Relaxed structures from a DFT study of a free-standing (001) film of 6 cation layers cut from polar orthorhombic (Pca21) ZrO2; polar axis c, with 1 × (Cl⁻ added on the positive face and H⁺ added on the negative face) per 27 Å² cell

They can include metastable forms, forms that only their symmetry keeps from distorting, and reference structures, such as a clean host or a free molecule. Many lattices were held, and may come from another functional. Learned potentials proposed many of the starting structures, and made any amorphous part.

A film (1 Cl, 1 H, 24 O and 12 Zr atoms), relaxed in r2SCAN+rVV10:
38
Lattice="5.0622 0 0 0 5.2732 0 0 0 30.3" pbc="T T F"
Cl 2.824 3.832 6.98
O 4.715 0.668 8.353
Zr 3.93 2.446 8.921
O 0.68 3.153 8.901
Zr 1.3 5.038 8.905
O 2.389 1.273 9.86
O 2.91 3.953 10.011
O 4.596 2.023 10.91
O 0.552 4.764 10.881
Zr 1.389 2.824 11.231
Zr 3.717 0.159 11.345
O 2.292 1.364 12.483
O 2.744 3.987 12.533
O 0.412 3.27 13.191
O 4.603 0.609 13.277
Zr 3.714 2.457 13.799
Zr 1.337 5.079 13.796
O 2.303 1.239 15.054
O 2.73 3.873 15.053
O 4.661 1.971 15.705
O 0.383 4.592 15.702
Zr 3.689 0.16 16.31
Zr 1.363 2.795 16.327
O 2.322 1.393 17.616
O 2.724 4.034 17.582
O 4.666 0.667 18.204
O 0.378 3.307 18.22
Zr 1.323 5.108 18.841
Zr 3.758 2.437 18.899
O 2.291 1.228 20.148
O 2.697 3.887 20.051
O 4.692 1.938 20.822
O 0.29 4.556 20.795
Zr 3.546 0.074 21.404
Zr 1.461 2.841 21.352
O 2.592 4.072 22.558
O 2.425 1.489 22.717
H 2.85 2.111 23.32

A film (1 Cl, 1 H, 24 O and 12 Zr atoms), relaxed in r2SCAN+rVV10:
38
Lattice="5.0622 0 0 0 5.2732 0 0 0 30.3" pbc="T T F"
Cl 2.83 3.852 7.015
O 4.722 0.688 8.384
O 0.684 3.173 8.936
Zr 1.306 5.057 8.94
Zr 3.935 2.463 8.956
O 2.394 1.291 9.895
O 2.915 3.972 10.047
O 4.602 2.04 10.944
O 0.556 4.783 10.916
Zr 1.394 2.844 11.267
Zr 3.721 0.176 11.381
O 2.297 1.383 12.52
O 2.748 4.006 12.572
O 0.416 3.287 13.23
O 4.609 0.628 13.313
Zr 3.717 2.472 13.838
Zr 1.34 5.096 13.836
O 2.309 1.253 15.091
O 2.735 3.888 15.095
O 4.665 1.983 15.745
O 0.387 4.609 15.743
Zr 3.692 0.174 16.354
Zr 1.364 2.808 16.367
O 2.326 1.407 17.648
O 2.73 4.045 17.629
O 4.666 0.685 18.26
O 0.38 3.321 18.255
Zr 3.75 2.462 18.935
Zr 1.323 5.117 18.889
O 2.704 3.902 20.104
O 2.3 1.263 20.168
O 0.296 4.563 20.823
O 4.68 1.96 20.907
Zr 3.554 0.116 21.408
Zr 1.472 2.873 21.444
O 2.546 4.158 22.6
O 2.341 1.454 22.773
H 1.942 0.739 23.285
